Relaxed surfaces of SrYScTe4 (Pnma)

Miller indices refer to the conventional cell with roughly a = 13.3 Å, b = 4.3 Å, c = 15.8 Å. A slab's termination, or an adsorbate's site, needn't be the most stable one. Unless it was free, the lattice is the bulk crystal's, which may come from another functional.

A (100) slab (4 Sc, 4 Sr, 16 Te and 4 Y atoms), relaxed in r2SCAN:
28
Lattice="4.3364 0 0 0 15.7972 0 0 0 28.5188" pbc="T T F"
Te 1.084 5.091 8.062
Sr 3.252 2.704 8.351
Te 1.084 0.383 9.188
Te 3.252 9.111 9.386
Y 3.252 6.203 9.988
Sc 3.252 14.387 10.177
Te 1.084 12.578 10.518
Y 1.084 9.603 11.413
Te 3.252 3.342 11.488
Te 1.084 6.64 12.141
Sc 1.084 1.569 12.184
Te 3.252 15.425 12.747
Te 3.252 10.474 13.593
Sr 1.084 13.067 14.107
Sr 3.252 5.168 14.411
Te 1.084 2.575 14.926
Te 1.084 7.527 15.772
Sc 3.252 9.468 16.335
Te 3.252 14.539 16.378
Te 1.084 11.24 17.031
Y 3.252 1.704 17.106
Te 3.252 4.679 18.001
Sc 1.084 6.488 18.341
Y 1.084 14.102 18.531
Te 1.084 1.212 19.133
Te 3.252 8.281 19.331
Sr 1.084 10.603 20.168
Te 3.252 12.99 20.457

A (001) slab (4 Sc, 4 Sr, 16 Te and 4 Y atoms), relaxed in r2SCAN:
28
Lattice="4.3364 0 0 0 13.4495 0 0 0 29.8913" pbc="T T F"
Te 3.252 0.012 7.742
Te 1.084 3.759 8.326
Sr 3.252 10.479 9.003
Y 3.252 5.575 9.207
Te 1.084 7.902 9.3
Sc 1.084 0.965 9.378
Te 1.084 11.839 10.91
Te 3.252 1.702 11.459
Te 3.252 5.558 12.171
Y 1.084 7.719 12.548
Sc 3.252 12.587 12.742
Sr 1.084 3.19 13.586
Te 3.252 9.653 13.604
Te 1.084 13.194 14.547
Te 1.084 6.469 15.344
Te 3.252 2.928 16.287
Sr 1.084 9.914 16.306
Sc 3.252 5.862 17.15
Y 1.084 0.994 17.344
Te 3.252 12.283 17.72
Te 3.252 8.426 18.432
Te 1.084 5.114 18.981
Sc 1.084 7.69 20.514
Te 1.084 1.177 20.592
Y 3.252 12.3 20.684
Sr 3.252 3.754 20.888
Te 1.084 10.484 21.565
Te 3.252 6.736 22.149
